Relaxed surfaces of SnTeO4F2 (P2/c)

Miller indices refer to the conventional cell with roughly a = 4.7 Å, b = 8.1 Å, c = 5.2 Å, beta = 90.5°. A slab's termination, or an adsorbate's site, needn't be the most stable one. Unless it was free, the lattice is the bulk crystal's, which may come from another functional.

A (010) slab (8 F, 16 O, 4 Sn and 4 Te atoms), relaxed in r2SCAN+rVV10:
32
Lattice="4.5668 0 0 -0.0387 5.063 0 0 0 29.3888" pbc="T T F"
F 3.351 0.502 7.128
F 1.196 2.029 7.128
O 3.283 2.828 8.32
O 1.226 4.766 8.32
Te 2.274 1.266 8.424
Sn -0.029 3.797 9.481
O 3.45 0.453 9.803
O 1.098 2.079 9.803
O 3.432 2.985 11.155
O 1.077 4.61 11.155
Sn -0.01 1.266 11.477
Te 2.254 3.797 12.531
O 3.298 0.298 12.635
O 1.249 2.233 12.635
F 3.341 3.034 13.824
F 1.168 4.56 13.824
F 3.36 0.503 15.565
F 1.187 2.029 15.565
O 3.279 2.83 16.754
O 1.23 4.765 16.754
Te 2.274 1.266 16.857
Sn -0.029 3.797 17.911
O 3.451 0.453 18.234
O 1.096 2.078 18.234
O 3.43 2.984 19.586
O 1.078 4.61 19.586
Sn -0.01 1.266 19.908
Te 2.254 3.797 20.964
O 3.302 0.297 21.069
O 1.245 2.235 21.069
F 3.332 3.034 22.261
F 1.177 4.561 22.261

A (010) slab (12 F, 24 O, 6 Sn and 6 Te atoms), relaxed in r2SCAN+rVV10 with the first 20 atoms held:
48
Lattice="4.5668 0 0 -0.0387 5.063 0 0 0 37.8146" pbc="T T F"
F 3.338 3.037 13.823
F 1.171 4.558 13.823
F 3.357 0.505 15.566
F 1.19 2.026 15.566
O 3.277 2.829 16.751
O 1.232 4.766 16.751
Te 2.274 1.266 16.856
Sn -0.029 3.797 17.906
O 3.449 0.455 18.23
O 1.099 2.077 18.23
O 3.429 2.986 19.584
O 1.079 4.608 19.584
Sn -0.01 1.266 19.908
Te 2.254 3.797 20.959
O 3.296 0.297 21.064
O 1.251 2.234 21.064
F 3.338 3.037 22.249
F 1.171 4.558 22.249
F 3.357 0.505 23.992
F 1.19 2.026 23.992
F 3.352 0.502 7.124
F 1.196 2.03 7.124
O 3.283 2.828 8.315
O 1.226 4.766 8.315
Te 2.274 1.266 8.42
Sn -0.029 3.797 9.476
O 3.45 0.453 9.798
O 1.098 2.079 9.798
O 3.432 2.985 11.151
O 1.077 4.61 11.151
Sn -0.01 1.266 11.473
Te 2.254 3.797 12.527
O 3.298 0.298 12.63
O 1.25 2.233 12.63
O 3.279 2.83 25.184
O 1.23 4.765 25.184
Te 2.274 1.266 25.287
Sn -0.029 3.797 26.342
O 3.451 0.453 26.664
O 1.096 2.078 26.664
O 3.43 2.984 28.016
O 1.078 4.61 28.016
Sn -0.01 1.266 28.339
Te 2.254 3.797 29.394
O 3.302 0.297 29.499
O 1.245 2.235 29.499
F 3.332 3.034 30.691
F 1.176 4.561 30.691
